Relaxed structures from a DFT study of the (102) twin boundary in MnP-type NiSi

They can include metastable forms and reference structures, such as a clean host or a free molecule. Learned potentials proposed many of the starting structures, and made any amorphous part.

One form of the boundary (40 Ni and 40 Si atoms), relaxed in r2SCAN:
80
Lattice="3.3447 0 0 0 11.6406 0 0 0 24.587" pbc="T T T"
Si 0 1.883 0.019
Ni 1.672 0.186 0.28
Si 1.672 7.075 0.351
Ni 1.672 9.268 0.905
Ni 0 3.709 1.509
Si 0 5.919 2.024
Ni 0 1.123 2.149
Si 1.672 11.086 2.426
Si 0 9.032 2.48
Ni 1.672 7.342 2.715
Si 1.672 2.564 2.799
Ni 1.672 4.781 3.265
Ni 0 10.857 4
Si 0 1.424 4.507
Ni 0 8.287 4.587
Si 0 4.559 4.761
Si 1.672 6.596 4.878
Ni 1.672 2.88 5.117
Si 1.672 9.682 5.269
Ni 1.672 0.37 5.837
Ni 0 6.191 6.423
Si 0 3.862 6.991
Ni 0 8.7 7.143
Si 0 0.776 7.382
Si 1.672 10.38 7.499
Ni 1.672 2.466 7.673
Si 1.672 7.245 7.753
Ni 1.672 5.037 8.26
Ni 0 10.601 8.994
Ni 0 1.522 9.544
Si 0 8.384 9.461
Si 1.672 3.212 9.779
Si 0 5.266 9.834
Ni 1.672 6.944 10.111
Si 1.672 0.099 10.236
Ni 1.672 9.53 10.75
Ni 0 3.447 11.354
Si 0 1.255 11.909
Ni 0 6.006 11.98
Si 1.672 7.703 12.241
Si 0 9.758 12.312
Si 1.672 4.566 12.644
Ni 1.672 11.454 12.574
Ni 1.672 2.373 13.199
Ni 0 7.931 13.803
Si 0 5.721 14.317
Ni 0 10.517 14.443
Si 1.672 0.554 14.719
Si 0 2.608 14.774
Ni 1.672 4.298 15.009
Si 1.672 9.077 15.092
Ni 1.672 6.86 15.559
Ni 0 0.784 16.293
Si 0 10.216 16.801
Ni 0 3.354 16.88
Si 0 7.081 17.054
Si 1.672 5.044 17.171
Ni 1.672 8.761 17.41
Si 1.672 1.958 17.562
Ni 1.672 11.27 18.131
Ni 0 5.45 18.716
Si 0 7.779 19.284
Ni 0 2.941 19.437
Si 0 10.864 19.675
Si 1.672 1.261 19.793
Si 1.672 4.396 20.046
Ni 1.672 9.174 19.966
Ni 1.672 6.604 20.554
Ni 0 1.04 21.288
Si 0 3.257 21.754
Ni 0 10.119 21.838
Si 0 6.375 22.127
Si 1.672 8.429 22.073
Ni 1.672 4.697 22.404
Si 1.672 11.542 22.529
Ni 1.672 2.111 23.044
Ni 0 8.193 23.648
Si 0 10.386 24.202
Ni 0 5.634 24.273
Si 1.672 3.938 24.535

One form of the boundary (40 Ni and 40 Si atoms), relaxed in r2SCAN:
80
Lattice="3.3447 0 0 0 11.6406 0 0 0 24.4597" pbc="T T T"
Ni 1.672 2.451 0.018
Si 1.672 9.313 0.137
Ni 1.672 11.534 0.688
Ni 0 5.927 1.237
Si 0 8.148 1.788
Ni 0 3.369 1.907
Si 1.672 1.7 2.202
Si 0 11.288 2.25
Ni 1.672 9.606 2.442
Si 1.672 4.802 2.556
Ni 1.672 7.004 2.995
Ni 0 1.442 3.817
Si 0 3.685 4.281
Ni 0 10.519 4.361
Si 0 6.79 4.527
Si 1.672 8.819 4.52
Ni 1.672 5.133 4.9
Si 1.672 0.271 5.133
Ni 1.672 2.573 5.548
Ni 0 8.584 6.016
Ni 0 6.169 6.7
Si 0 1.889 6.929
Si 0 10.592 6.898
Si 1.672 7.709 7.226
Si 1.672 4.771 7.257
Ni 1.672 0.349 7.455
Ni 1.672 2.764 8.139
Ni 0 8.394 8.607
Si 0 6.091 9.022
Ni 0 10.953 9.255
Si 1.672 0.97 9.628
Si 0 2.998 9.635
Ni 1.672 4.699 9.794
Si 1.672 9.505 9.874
Ni 1.672 7.262 10.338
Ni 0 1.184 11.16
Si 0 10.622 11.599
Ni 0 3.786 11.713
Si 1.672 5.468 11.905
Si 0 7.52 11.953
Ni 1.672 9.19 12.248
Si 1.672 2.328 12.367
Ni 1.672 0.107 12.918
Ni 0 5.714 13.467
Si 0 3.492 14.018
Ni 0 8.271 14.137
Si 1.672 9.941 14.432
Si 0 0.352 14.48
Ni 1.672 2.035 14.672
Si 1.672 6.839 14.786
Ni 1.672 4.637 15.225
Ni 0 10.199 16.047
Si 0 7.956 16.511
Ni 0 1.122 16.591
Si 1.672 2.822 16.75
Si 0 4.851 16.757
Ni 1.672 6.508 17.13
Si 1.672 11.37 17.363
Ni 1.672 9.067 17.778
Ni 0 3.056 18.246
Ni 0 5.471 18.93
Si 0 1.049 19.128
Si 0 9.752 19.159
Si 1.672 3.932 19.456
Si 1.672 6.869 19.487
Ni 1.672 11.291 19.685
Ni 1.672 8.877 20.369
Ni 0 3.247 20.837
Si 0 5.55 21.252
Ni 0 0.687 21.485
Si 0 8.642 21.864
Si 1.672 10.671 21.858
Ni 1.672 6.942 22.024
Si 1.672 2.135 22.103
Ni 1.672 4.378 22.567
Ni 0 10.457 23.39
Si 0 1.019 23.828
Ni 0 7.855 23.943
Si 1.672 6.173 24.135
Si 0 4.12 24.183

One form of the boundary (40 Ni and 40 Si atoms), relaxed in r2SCAN:
80
Lattice="3.3447 0 0 0 11.6406 0 0 0 24.4342" pbc="T T T"
Ni 0 4.496 0.003
Si 0 6.683 0.506
Ni 0 1.906 0.607
Si 1.672 0.214 0.906
Si 0 9.793 0.956
Si 1.672 3.358 1.244
Ni 1.672 8.114 1.189
Ni 1.672 5.569 1.796
Ni 0 11.606 2.453
Si 0 2.197 2.922
Ni 0 9.035 3.114
Si 0 5.328 3.352
Si 1.672 7.35 3.368
Ni 1.672 3.653 3.554
Si 1.672 10.488 3.775
Ni 1.672 1.081 4.195
Ni 0 7.103 5.002
Si 0 9.343 5.421
Ni 0 4.596 5.463
Si 0 0.896 5.75
Si 1.672 2.936 5.653
Ni 1.672 10.87 6.058
Si 1.672 6.015 6.224
Ni 0 2.804 7.155
Si 0 7.611 7.553
Ni 0 9.789 7.576
Ni 0 0.547 8.006
Si 0 4.791 8.071
Si 1.672 2.045 8.416
Ni 1.672 6.273 8.491
Si 1.672 10.871 8.695
Ni 1.672 8.688 9.156
Ni 0 2.705 9.792
Si 0 0.45 10.36
Ni 0 5.267 10.358
Si 1.672 6.942 10.658
Si 0 8.955 10.695
Si 1.672 3.834 11.032
Ni 1.672 10.639 11.019
Ni 1.672 1.62 11.582
Ni 0 7.145 12.22
Si 0 4.958 12.723
Ni 0 9.734 12.824
Si 1.672 11.427 13.123
Si 0 1.848 13.173
Ni 1.672 3.527 13.406
Si 1.672 8.282 13.461
Ni 1.672 6.071 14.013
Ni 0 0.035 14.67
Si 0 9.444 15.139
Ni 0 2.605 15.331
Si 1.672 4.29 15.585
Si 0 6.312 15.569
Ni 1.672 7.988 15.771
Si 1.672 1.153 15.993
Ni 1.672 10.56 16.412
Ni 0 4.538 17.219
Si 0 2.297 17.638
Ni 0 7.044 17.68
Si 1.672 8.704 17.87
Si 0 10.744 17.967
Ni 1.672 0.771 18.275
Si 1.672 5.626 18.441
Ni 0 8.836 19.372
Ni 0 1.852 19.793
Si 0 4.029 19.77
Ni 0 11.094 20.223
Si 0 6.849 20.289
Si 1.672 9.595 20.633
Ni 1.672 5.368 20.708
Si 1.672 0.77 20.913
Ni 1.672 2.953 21.373
Ni 0 8.936 22.009
Ni 0 6.374 22.575
Si 0 11.191 22.578
Si 0 2.686 22.912
Si 1.672 4.698 22.875
Ni 1.672 1.001 23.236
Si 1.672 7.807 23.249
Ni 1.672 10.021 23.799

The cleaved cell (40 Ni and 40 Si atoms), relaxed in r2SCAN:
80
Lattice="3.3447 0 0 0 11.6406 0 0 0 37.587" pbc="T T F"
Ni 0.003 6.118 7.125
Si 0.003 3.905 7.446
Ni 0.003 8.754 7.596
Si 1.675 10.437 7.683
Si 0.003 0.734 7.769
Ni 1.675 2.481 8.062
Si 1.675 7.283 8.064
Ni 1.675 5.032 8.67
Ni 0.003 10.622 9.361
Si 0.003 8.427 9.836
Ni 0.003 1.523 9.935
Si 1.675 3.203 10.158
Si 0.003 5.266 10.21
Ni 1.675 6.968 10.455
Si 1.675 0.085 10.585
Ni 1.675 9.521 11.135
Ni 0.003 3.449 11.742
Si 0.003 1.246 12.281
Ni 0.003 6.01 12.349
Si 1.675 7.704 12.611
Si 0.003 9.754 12.685
Ni 1.675 11.455 12.943
Si 1.675 4.566 13.017
Ni 1.675 2.373 13.575
Ni 0.003 7.924 14.179
Si 0.003 5.72 14.69
Ni 0.003 10.516 14.82
Si 1.675 0.549 15.086
Si 0.003 2.605 15.142
Ni 1.675 4.294 15.376
Si 1.675 9.072 15.46
Ni 1.675 6.857 15.932
Ni 0.003 0.775 16.659
Ni 0.003 3.348 17.248
Si 0.003 10.209 17.171
Si 0.003 7.076 17.425
Si 1.675 5.036 17.538
Ni 1.675 8.755 17.782
Si 1.675 1.95 17.932
Ni 1.675 11.263 18.502
Ni 0.003 5.443 19.086
Si 0.003 7.771 19.655
Ni 0.003 2.935 19.805
Si 0.003 10.856 20.049
Si 1.675 1.256 20.162
Ni 1.675 9.168 20.339
Si 1.675 4.389 20.416
Ni 1.675 6.595 20.928
Ni 0.003 1.037 21.655
Si 0.003 3.252 22.127
Ni 0.003 10.115 22.211
Si 1.675 8.425 22.445
Si 0.003 6.369 22.501
Ni 1.675 4.696 22.767
Si 1.675 11.54 22.897
Ni 1.675 2.103 23.408
Ni 0.003 8.193 24.012
Ni 0.003 5.635 24.644
Si 0.003 10.386 24.57
Si 1.675 3.934 24.902
Si 0.003 1.883 24.976
Ni 1.675 0.189 25.238
Si 1.675 7.067 25.306
Ni 1.675 9.27 25.845
Ni 0.003 3.701 26.452
Si 0.003 5.905 27.002
Ni 0.003 1.148 27.132
Si 0.003 9.024 27.429
Si 1.675 11.086 27.377
Ni 1.675 7.343 27.652
Si 1.675 2.607 27.751
Ni 1.675 4.802 28.226
Ni 0.003 10.853 28.917
Si 0.003 1.463 29.523
Ni 0.003 8.301 29.525
Si 1.675 6.554 29.818
Si 0.003 4.616 29.904
Ni 1.675 2.934 29.991
Si 1.675 9.725 30.141
Ni 1.675 0.298 30.462

The cleaved cell (40 Ni and 40 Si atoms), relaxed in r2SCAN:
80
Lattice="3.3447 0 0 0 11.6406 0 0 0 37.587" pbc="T T F"
Ni 1.675 0.496 6.993
Ni 0.003 6.104 7.717
Si 0.003 3.897 8.046
Ni 0.003 8.711 8.194
Si 0.003 0.823 8.345
Si 1.675 10.341 8.264
Ni 1.675 2.508 8.656
Si 1.675 7.25 8.664
Ni 1.675 5.023 9.269
Ni 0.003 10.619 9.891
Si 0.003 8.418 10.437
Ni 0.003 1.512 10.526
Si 1.675 3.199 10.764
Si 0.003 5.254 10.813
Ni 1.675 6.96 11.048
Si 1.675 0.081 11.171
Ni 1.675 9.521 11.706
Ni 0.003 3.445 12.343
Si 0.003 1.238 12.867
Ni 0.003 6.011 12.945
Si 1.675 7.704 13.196
Si 0.003 9.758 13.266
Ni 1.675 11.448 13.532
Si 1.675 4.563 13.607
Ni 1.675 2.367 14.163
Ni 0.003 7.923 14.759
Si 0.003 5.719 15.284
Ni 0.003 10.513 15.404
Si 1.675 0.546 15.673
Si 0.003 2.602 15.728
Ni 1.675 4.291 15.965
Si 1.675 9.07 16.044
Ni 1.675 6.856 16.519
Ni 0.003 0.773 17.246
Ni 0.003 3.344 17.835
Si 0.003 10.206 17.755
Si 0.003 7.073 18.013
Si 1.675 5.032 18.128
Ni 1.675 8.752 18.366
Si 1.675 1.947 18.515
Ni 1.675 11.26 19.085
Ni 0.003 5.44 19.675
Si 0.003 7.767 20.244
Ni 0.003 2.933 20.395
Si 0.003 10.853 20.63
Si 1.675 1.253 20.745
Ni 1.675 9.165 20.924
Si 1.675 4.386 21.007
Ni 1.675 6.591 21.517
Ni 0.003 1.037 22.238
Si 0.003 3.249 22.719
Ni 0.003 10.114 22.791
Si 1.675 8.423 23.03
Si 0.003 6.364 23.093
Ni 1.675 4.692 23.364
Si 1.675 11.541 23.476
Ni 1.675 2.104 24.001
Ni 0.003 8.19 24.594
Si 0.003 10.387 25.146
Ni 0.003 5.627 25.239
Si 1.675 3.93 25.507
Si 0.003 1.88 25.572
Ni 1.675 0.189 25.814
Si 1.675 7.063 25.89
Ni 1.675 9.266 26.408
Ni 0.003 3.684 27.069
Si 0.003 5.903 27.59
Ni 0.003 1.14 27.716
Si 1.675 11.087 27.946
Si 0.003 9.036 27.982
Ni 1.675 7.357 28.238
Si 1.675 2.576 28.4
Ni 1.675 4.811 28.816
Ni 0.003 10.888 29.49
Ni 0.003 8.317 30.09
Si 0.003 1.423 30.152
Si 1.675 6.561 30.396
Si 0.003 4.611 30.499
Si 1.675 9.786 30.527
Ni 1.675 2.949 30.594
